Relaxed point defects in CsSrCl3 (Pnma)

Each is one defect in a periodic cell, named by the atoms that it adds and removes. Nearby atoms may have rearranged, and its site needn't be the most stable one. Unless it was free, the lattice is the bulk crystal's, which may come from another functional.

Rb in place of one Cs atom (Cl36Cs11RbSr12, charge +2), loosely relaxed in r2SCAN+rVV10:
60
Lattice="7.9633 0 -7.7741 0 -11.1971 0 -7.9633 0 -15.5482" pbc="T T T"
Cl -1.596 -6.344 -21.14
Cl -1.598 -10.89 -21.011
Cs -0.483 -2.799 -19.165
Cl -4.065 -8.489 -19.1
Rb -0.558 -8.561 -18.968
Cl 1.436 -0.209 -18.044
Cl 1.738 -5.004 -17.819
Cl -2.109 -5.498 -17.386
Cl -2.311 -0.098 -17.238
Cs -3.947 -2.917 -15.864
Cl 0.235 -8.366 -15.849
Cs -3.34 -8.238 -15.669
Sr -0.011 -11.172 -15.53
Sr -7.798 -5.599 -15.472
Sr 0.109 -5.556 -15.536
Cs 3.783 -2.886 -15.515
Cl -6.9 -8.833 -15.194
Cl -0.259 -2.766 -15.204
Cl -7.428 -2.863 -14.731
Cl -5.224 -5.71 -14.321
Cl 2.337 -11.04 -13.982
Cl 2.373 -5.788 -13.864
Cl -1.932 -10.555 -13.41
Cl -1.629 -6.013 -13.279
Cl -5.834 -8.759 -13.189
Cl -3.748 -2.676 -12.356
Cl 4.22 -2.852 -12
Cs 0.433 -8.401 -11.796
Sr -4.021 -5.452 -11.784
Cs -0.218 -2.943 -11.688
Sr 3.97 -0.067 -11.668
Sr 4.087 -5.638 -11.578
Sr -4.032 -0.004 -11.599
Cl 3.944 -8.453 -11.277
Cl -4.681 -8.357 -11.182
Cl 1.551 -0.393 -10.158
Cl 1.686 -5.353 -10.072
Cl -2.455 -5.528 -9.434
Cl -2.571 -0.133 -9.264
Cl 5.755 -5.334 -9.249
Cl 5.439 -0.29 -9.21
Cl 0.037 -8.459 -8.216
Cs 3.424 -2.898 -7.967
Sr -0.084 -5.665 -7.875
Cs 4.027 -8.424 -7.756
Sr 7.793 -0.32 -7.802
Sr -0.084 -0.053 -7.846
Cs -3.679 -8.387 -7.471
Cl -0.195 -2.859 -7.538
Cl 2.278 -11.042 -6.24
Cl 2.26 -5.865 -6.23
Cl -1.622 -6.002 -5.503
Cl -1.615 -10.951 -5.446
Cl 4.048 -2.887 -4.336
Cs 0.426 -8.458 -4.25
Sr 4.004 -5.693 -4.016
Cs -0.168 -2.966 -4.041
Sr 3.913 -0.093 -3.955
Cl 1.633 -5.563 -2.369
Cl 1.622 -0.411 -2.215

Rb in place of one Cs atom (Cl36Cs11RbSr12, charge +1, atomic moments summing to 0.8 μB), relaxed in r2SCAN+rVV10:
60
Lattice="7.9633 0 -7.7741 0 -11.1971 0 -7.9633 0 -15.5482" pbc="T T T"
Sr -0.024 -11.135 -23.274
Cl -1.635 -5.891 -21.084
Cl -1.57 -10.784 -20.935
Sr -3.966 -0.002 -19.435
Rb -0.266 -8.231 -19.273
Cs -0.416 -2.862 -19.274
Cl -3.92 -8.385 -19.04
Cl 1.646 -5.344 -17.89
Cl 1.727 -0.639 -17.735
Cl -2.201 -5.421 -17.282
Cl -2.269 -0.344 -17.16
Cl 0.063 -8.468 -16.027
Cs -4.191 -2.955 -15.879
Cs -3.48 -8.385 -15.593
Sr -7.905 -5.507 -15.563
Cs 3.65 -2.893 -15.552
Sr 0.051 -5.661 -15.516
Sr 0.024 -0.069 -15.49
Cl 0.012 -2.871 -14.988
Cl -7.567 -2.695 -14.883
Cl -5.45 -5.918 -14.203
Cl 2.341 -10.876 -13.88
Cl 2.372 -5.977 -13.912
Cl -5.769 -10.013 -13.504
Cl -1.75 -10.71 -13.267
Cl -1.658 -6.185 -13.268
Cl -3.806 -2.823 -12.416
Cl 4.134 -2.807 -12.137
Cs 0.521 -8.445 -11.794
Sr -4.028 -5.574 -11.797
Sr 4.041 -5.601 -11.618
Sr -3.965 -0.155 -11.588
Sr 4.032 -0.021 -11.607
Cl -4.807 -8.514 -11.531
Cs -0.319 -2.843 -11.517
Cl 3.982 -8.41 -11.122
Cl 1.669 -5.255 -10.067
Cl 1.671 -0.406 -10.042
Cl -2.414 -5.353 -9.459
Cl 5.692 -5.085 -9.36
Cl -2.377 -0.358 -9.307
Cl 5.667 -0.445 -9.292
Cl -0.179 -8.431 -8.387
Cs 3.513 -2.826 -7.881
Sr -0.055 -5.643 -7.831
Sr 0.006 0 -7.76
Cs 4.374 -8.377 -7.661
Cs -3.61 -8.437 -7.537
Cl -0.023 -2.828 -7.352
Cl 2.33 -10.817 -6.155
Cl 2.289 -6 -6.228
Cl -1.649 -6.039 -5.509
Cl -1.597 -10.797 -5.43
Cl 4.062 -2.788 -4.373
Cs 0.409 -8.365 -3.953
Sr 3.959 -5.586 -3.972
Cs -0.307 -2.729 -3.843
Cl 1.65 -5.187 -2.366
Cl 1.788 -0.315 -2.102
Cl -0.1 -8.34 -0.508

Rb in place of one Cs atom (Cl72Cs23RbSr24), relaxed in r2SCAN+rVV10:
120
Lattice="7.9633 11.1971 -7.7741 7.9633 -11.1971 -7.7741 -15.9266 0 -7.7741" pbc="T T T"
Sr -0.009 0.012 -23.309
Cl 2.342 0.42 -21.737
Cl -1.568 0.499 -20.951
Rb 0.467 2.8 -19.545
Sr -3.958 0.009 -19.441
Sr 3.979 0.004 -19.435
Cs -0.39 -2.811 -19.328
Cl -4.123 2.8 -18.898
Cl 1.629 -0.394 -17.864
Cl 9.591 -0.399 -17.864
Cl -2.35 -5.209 -17.129
Cl -2.367 -0.415 -17.113
Cl 5.615 -0.38 -17.125
Cl -2.37 6.009 -17.11
Cl -0.115 2.797 -16.212
Cl 7.878 2.8 -16.063
Cs -4.39 -2.812 -15.644
Cs 3.588 -2.794 -15.649
Sr -0.007 0.018 -15.566
Sr -0.008 5.577 -15.567
Cs -4.392 8.406 -15.644
Cs -3.586 -8.399 -15.477
Sr -7.972 -5.612 -15.535
Sr -0.001 -5.597 -15.547
Sr 7.97 0.001 -15.548
Cs -3.591 2.797 -15.452
Cs 4.378 2.799 -15.456
Cl -7.884 -2.806 -15.029
Cl 0.093 -2.79 -15.04
Cl 8.05 -2.797 -15.028
Cl -7.887 8.404 -15.026
Cl -5.622 -6.02 -13.962
Cl 2.348 -5.989 -13.966
Cl -5.614 0.388 -13.973
Cl 2.335 0.407 -13.973
Cl 10.33 0.381 -13.979
Cl -5.615 5.205 -13.972
Cl 2.334 5.19 -13.972
Cl -1.633 0.418 -13.251
Cl -1.633 5.179 -13.251
Cl -9.532 -6.098 -13.179
Cl -1.638 -6.002 -13.242
Cl 6.329 -5.979 -13.241
Cl -9.595 0.39 -13.249
Cl 6.33 0.387 -13.243
Cl -9.593 5.207 -13.246
Cl 6.328 5.212 -13.246
Cl -3.888 -2.802 -12.177
Cl 4.073 -2.797 -12.188
Cl 12.056 -2.792 -12.204
Cl -3.888 8.399 -12.176
Cl 4.072 8.396 -12.189
Cs 0.411 -8.399 -11.763
Cs -7.572 2.797 -11.76
Cs 8.345 2.801 -11.761
Sr -11.923 -5.608 -11.667
Sr -3.984 -5.604 -11.661
Sr 3.984 -5.596 -11.657
Sr 11.945 -5.59 -11.667
Sr -3.978 0.002 -11.668
Sr 3.977 0.003 -11.671
Cs 0.392 2.8 -11.737
Sr -3.978 5.596 -11.668
Sr 3.977 5.597 -11.671
Cs -8.352 -2.791 -11.555
Cs -0.396 -2.796 -11.575
Cs 7.568 -2.798 -11.564
Cs -0.395 8.396 -11.575
Cl -12.026 2.799 -11.171
Cl -4.166 -8.398 -11.125
Cl 3.898 -8.398 -11.145
Cl -4.074 2.799 -11.139
Cl 3.889 2.8 -11.139
Cl -6.336 -5.21 -10.091
Cl 1.628 -5.199 -10.09
Cl 9.597 -5.204 -10.075
Cl -6.322 -0.383 -10.078
Cl 1.629 -0.392 -10.087
Cl 9.608 -0.401 -10.093
Cl -6.32 5.98 -10.075
Cl 1.629 5.992 -10.088
Cl 9.606 6.003 -10.093
Cl -2.348 -5.218 -9.352
Cl -10.31 -0.397 -9.358
Cl -2.348 -0.393 -9.358
Cl 5.618 -0.386 -9.367
Cl -2.345 5.999 -9.36
Cl 5.619 5.989 -9.369
Cl 5.604 -5.207 -9.338
Cl 7.863 -8.398 -8.352
Cl -8.052 2.797 -8.294
Cl -0.098 2.802 -8.275
Cl 7.878 2.799 -8.296
Cs -4.376 -2.805 -7.876
Cs 3.577 -2.784 -7.886
Cs 3.576 8.383 -7.886
Sr 0.006 -5.597 -7.774
Sr -7.964 -0.006 -7.773
Sr -0.003 -0.001 -7.775
Sr 7.968 -0.004 -7.785
Sr -0.003 5.604 -7.776
Sr 7.968 5.603 -7.784
Cs 4.385 -8.397 -7.675
Cs -3.596 2.798 -7.679
Cs 4.386 2.801 -7.67
Cl -7.869 -2.813 -7.266
Cl 0.085 -2.799 -7.254
Cl 2.364 -5.98 -6.204
Cl -5.613 0.383 -6.194
Cl 2.347 0.393 -6.199
Cl 2.349 5.213 -6.201
Cl -9.6 0.403 -5.469
Cl -1.633 0.383 -5.464
Cl 4.094 -2.806 -4.43
Cs 0.409 2.801 -4.023
Sr -3.979 -0.003 -3.883
Sr 3.982 -0.008 -3.893
Cs -0.396 -2.798 -3.79
Cl 1.634 -0.392 -2.299
Cl -2.36 -0.393 -1.563
